Relaxed surfaces of Cu3O (I-4m2)

Miller indices refer to the conventional cell with roughly a = 3.6 Å, c = 44.3 Å. A slab's termination, or an adsorbate's site, needn't be the most stable one. Unless it was free, the lattice is the bulk crystal's, which may come from another functional.

A (001) slab with H added as an adsorbate (36 Cu, 1 H and 12 O atoms), relaxed in r2SCAN with the first 36 atoms held:
49
Lattice="3.6411 3.6411 0 -3.6411 3.6411 0 0 0 33.5311" pbc="T T F"
O 0 0 5.771
O 0 3.641 5.771
Cu -1.821 3.641 6.028
Cu 1.821 3.641 6.028
Cu 0 1.821 6.148
Cu 0 5.462 6.148
Cu -1.821 1.821 8.119
Cu 1.821 1.821 8.119
O -1.821 3.641 8.634
O 1.821 3.641 8.634
Cu 0 0 9.103
Cu 0 3.641 9.103
O 0 0 11.11
O 0 3.641 11.11
Cu 0 1.821 11.983
Cu -1.821 3.641 11.984
Cu 1.821 3.641 11.984
Cu 0 5.462 11.983
Cu 0 0 13.8
Cu -1.821 1.821 13.761
Cu 1.821 1.821 13.761
Cu 0 3.641 13.8
Cu 0 1.821 15.517
Cu -1.821 3.641 15.515
Cu 1.821 3.641 15.515
Cu 0 5.462 15.517
Cu 0 0 17.231
Cu 0 3.641 17.231
Cu -1.821 1.821 17.27
Cu 1.821 1.821 17.27
Cu 0 1.821 19.047
Cu -1.821 3.641 19.048
Cu 1.821 3.641 19.048
Cu 0 5.462 19.047
O 0 0 19.921
O 0 3.641 19.921
Cu -0.436 3.641 21.879
Cu -3.516 3.641 22.018
O -0.179 1.825 22.313
O -0.179 5.458 22.313
Cu 1.644 2.074 22.659
Cu 1.644 5.208 22.659
Cu -1.896 3.641 23.981
Cu -0.16 1.805 24.777
Cu -0.16 5.477 24.777
Cu 1.569 3.641 24.897
O -0.289 3.641 25.1
O 3.451 3.641 25.463
H 3.589 3.641 26.418

A (001) slab with H added as an adsorbate (36 Cu, 1 H and 12 O atoms), relaxed in r2SCAN with the first 36 atoms held:
49
Lattice="3.6411 3.6411 0 -3.6411 3.6411 0 0 0 33.5311" pbc="T T F"
O 0 0 5.771
O 0 3.641 5.771
Cu -1.821 3.641 6.028
Cu 1.821 3.641 6.028
Cu 0 1.821 6.148
Cu 0 5.462 6.148
Cu -1.821 1.821 8.119
Cu 1.821 1.821 8.119
O -1.821 3.641 8.634
O 1.821 3.641 8.634
Cu 0 0 9.103
Cu 0 3.641 9.103
O 0 0 11.11
O 0 3.641 11.11
Cu 0 1.821 11.983
Cu -1.821 3.641 11.984
Cu 1.821 3.641 11.984
Cu 0 5.462 11.983
Cu 0 0 13.8
Cu -1.821 1.821 13.761
Cu 1.821 1.821 13.761
Cu 0 3.641 13.8
Cu 0 1.821 15.517
Cu -1.821 3.641 15.515
Cu 1.821 3.641 15.515
Cu 0 5.462 15.517
Cu 0 0 17.231
Cu 0 3.641 17.231
Cu -1.821 1.821 17.27
Cu 1.821 1.821 17.27
Cu 0 1.821 19.047
Cu -1.821 3.641 19.048
Cu 1.821 3.641 19.048
Cu 0 5.462 19.047
O 0 0 19.921
O 0 3.641 19.921
Cu -3.638 3.641 21.946
Cu 0.003 3.641 21.946
O 0.025 1.821 22.404
O -0.018 5.462 22.405
Cu -1.817 1.821 22.638
Cu -1.817 5.462 23.017
H -1.817 1.82 24.905
Cu -1.817 3.612 24.894
Cu 1.824 3.669 24.896
Cu 0.014 1.82 24.994
Cu -0.007 5.461 24.994
O -3.638 3.64 25.335
O 0.003 3.64 25.333

A (001) slab with O added as an adsorbate (36 Cu and 13 O atoms), relaxed in r2SCAN with the first 36 atoms held:
49
Lattice="3.6411 3.6411 0 -3.6411 3.6411 0 0 0 33.5311" pbc="T T F"
O 0 0 5.771
O 0 3.641 5.771
Cu -1.821 3.641 6.028
Cu 1.821 3.641 6.028
Cu 0 1.821 6.148
Cu 0 5.462 6.148
Cu -1.821 1.821 8.119
Cu 1.821 1.821 8.119
O -1.821 3.641 8.634
O 1.821 3.641 8.634
Cu 0 0 9.103
Cu 0 3.641 9.103
O 0 0 11.11
O 0 3.641 11.11
Cu 0 1.821 11.983
Cu -1.821 3.641 11.984
Cu 1.821 3.641 11.984
Cu 0 5.462 11.983
Cu 0 0 13.8
Cu -1.821 1.821 13.761
Cu 1.821 1.821 13.761
Cu 0 3.641 13.8
Cu 0 1.821 15.517
Cu -1.821 3.641 15.515
Cu 1.821 3.641 15.515
Cu 0 5.462 15.517
Cu 0 0 17.231
Cu 0 3.641 17.231
Cu -1.821 1.821 17.27
Cu 1.821 1.821 17.27
Cu 0 1.821 19.047
Cu -1.821 3.641 19.048
Cu 1.821 3.641 19.048
Cu 0 5.462 19.047
O 0 0 19.921
O 0 3.641 19.921
O -0.785 5.431 21.626
Cu -0.569 3.64 21.819
Cu 3.347 3.554 21.906
O -0.635 1.827 22.306
Cu 1.192 1.866 22.267
Cu -2.051 2.31 23.378
O 0.047 6.876 23.791
Cu 2.173 2.555 24.558
O 0.697 2.2 25.603
Cu -2.989 3.925 25.582
Cu -1.12 2.184 25.816
Cu 0.626 4.083 25.825
O 0.78 5.837 26.292

A (001) slab with O added as an adsorbate (36 Cu and 13 O atoms), relaxed in r2SCAN with the first 36 atoms held:
49
Lattice="3.6411 3.6411 0 -3.6411 3.6411 0 0 0 33.5311" pbc="T T F"
O 0 0 5.771
O 0 3.641 5.771
Cu -1.821 3.641 6.028
Cu 1.821 3.641 6.028
Cu 0 1.821 6.148
Cu 0 5.462 6.148
Cu -1.821 1.821 8.119
Cu 1.821 1.821 8.119
O -1.821 3.641 8.634
O 1.821 3.641 8.634
Cu 0 0 9.103
Cu 0 3.641 9.103
O 0 0 11.11
O 0 3.641 11.11
Cu 0 1.821 11.983
Cu -1.821 3.641 11.984
Cu 1.821 3.641 11.984
Cu 0 5.462 11.983
Cu 0 0 13.8
Cu -1.821 1.821 13.761
Cu 1.821 1.821 13.761
Cu 0 3.641 13.8
Cu 0 1.821 15.517
Cu -1.821 3.641 15.515
Cu 1.821 3.641 15.515
Cu 0 5.462 15.517
Cu 0 0 17.231
Cu 0 3.641 17.231
Cu -1.821 1.821 17.27
Cu 1.821 1.821 17.27
Cu 0 1.821 19.047
Cu -1.821 3.641 19.048
Cu 1.821 3.641 19.048
Cu 0 5.462 19.047
O 0 0 19.921
O 0 3.641 19.921
Cu 0 0 21.932
Cu 0 3.641 21.916
O 0.032 1.813 22.373
O -0.032 5.469 22.373
Cu -1.821 1.821 22.548
Cu 1.821 1.821 23.134
O 0 3.641 24.726
Cu 1.848 3.55 25.045
Cu -1.848 3.733 25.045
Cu 0.117 1.813 25.13
Cu -0.117 5.469 25.13
O -1.821 1.821 25.365
O 0 0 25.589

A (001) slab (36 Cu and 12 O atoms), relaxed in r2SCAN with the first 36 atoms held:
48
Lattice="3.6411 3.6411 0 -3.6411 3.6411 0 0 0 33.5311" pbc="T T F"
O 0 0 5.771
O 0 3.641 5.771
Cu -1.821 3.641 6.028
Cu 1.821 3.641 6.028
Cu 0 1.821 6.148
Cu 0 5.462 6.148
Cu -1.821 1.821 8.119
Cu 1.821 1.821 8.119
O -1.821 3.641 8.634
O 1.821 3.641 8.634
Cu 0 0 9.103
Cu 0 3.641 9.103
O 0 0 11.11
O 0 3.641 11.11
Cu 0 1.821 11.983
Cu -1.821 3.641 11.984
Cu 1.821 3.641 11.984
Cu 0 5.462 11.983
Cu 0 0 13.8
Cu -1.821 1.821 13.761
Cu 1.821 1.821 13.761
Cu 0 3.641 13.8
Cu 0 1.821 15.517
Cu -1.821 3.641 15.515
Cu 1.821 3.641 15.515
Cu 0 5.462 15.517
Cu 0 0 17.231
Cu 0 3.641 17.231
Cu -1.821 1.821 17.27
Cu 1.821 1.821 17.27
Cu 0 1.821 19.047
Cu -1.821 3.641 19.048
Cu 1.821 3.641 19.048
Cu 0 5.462 19.047
O 0 0 19.921
O 0 3.641 19.921
Cu -3.614 3.638 21.928
Cu 0.028 3.638 21.927
O 0.031 1.817 22.397
O 0.031 5.459 22.397
Cu -1.789 1.817 22.912
Cu -1.789 5.458 22.911
Cu -1.786 3.635 24.88
Cu 1.858 3.636 24.879
Cu 0.037 1.814 25.001
Cu 0.037 5.457 25.001
O 0.036 3.635 25.249
O -3.605 3.635 25.263
